Relaxed point defects in BMg2Pt6 (Fm-3m)

Each is one defect in a periodic cell, named by the atoms that it adds and removes. Nearby atoms may have rearranged, and its site needn't be the most stable one. Unless it was free, the lattice is the bulk crystal's, which may come from another functional.

One Mg vacancy (B6Mg11Pt36), relaxed in r2SCAN:
53
Lattice="8.0798 -4.0399 4.0399 8.0798 4.0399 -4.0399 -4.0399 4.0399 8.0798" pbc="T T T"
Mg 6.06 2.019 -2.02
Mg 10.101 2.032 -2.019
Pt 8.085 4.051 -1.949
B 0.02 0.022 0.02
Pt 2.092 0.011 0.009
Pt 14.086 0.004 0.004
Pt 4.025 1.949 0.007
Pt 12.116 1.966 0.004
Pt 8.077 2.08 0
B 4.016 4.02 0.02
Pt 6.109 4.036 0.004
Pt 4.029 0.014 1.95
Mg 6.06 -2.007 2.035
Mg 10.103 -2.022 2.026
Pt 12.121 -0.002 1.966
Mg 6.046 2.021 2.019
Mg 10.1 2.019 2.021
Pt 8.077 4.04 1.959
Mg 6.06 6.059 2.021
Pt 8.075 0 2.08
Pt 4.025 4.033 2.091
Pt 1.944 0.011 4.029
B 4.014 0.02 4.02
Pt 6.11 0.001 4.039
Pt 10.026 -0.008 4.048
Pt 0.005 1.949 4.029
Pt 8.075 1.96 4.04
Pt 4.029 2.09 4.026
Pt 12.121 2.074 4.042
B 0.02 4.02 4.017
Pt 2.092 4.031 4.029
Pt 5.999 4.044 4.039
B 8.082 4.042 4.042
Pt 10.165 4.038 4.045
Pt 4.042 6.01 4.045
Pt 8.09 -1.948 4.05
Pt 8.09 -0.01 5.988
Mg 2.021 2.019 6.048
Mg 6.06 2.005 6.047
Pt 4.047 4.041 5.997
Mg 6.065 -2.02 6.06
Pt 4.036 -0.004 6.114
Mg 10.103 2.014 6.062
Pt 0.003 4.035 6.11
Pt 8.084 4.041 6.124
Pt 6.006 -0.004 8.076
Pt 4.044 1.955 8.079
Pt 0.007 2.083 8.079
Pt 8.087 2.072 8.077
Pt 1.959 4.041 8.076
B 4.042 4.038 8.078
Pt 6.126 4.035 8.082
Pt 4.048 0.003 10.047
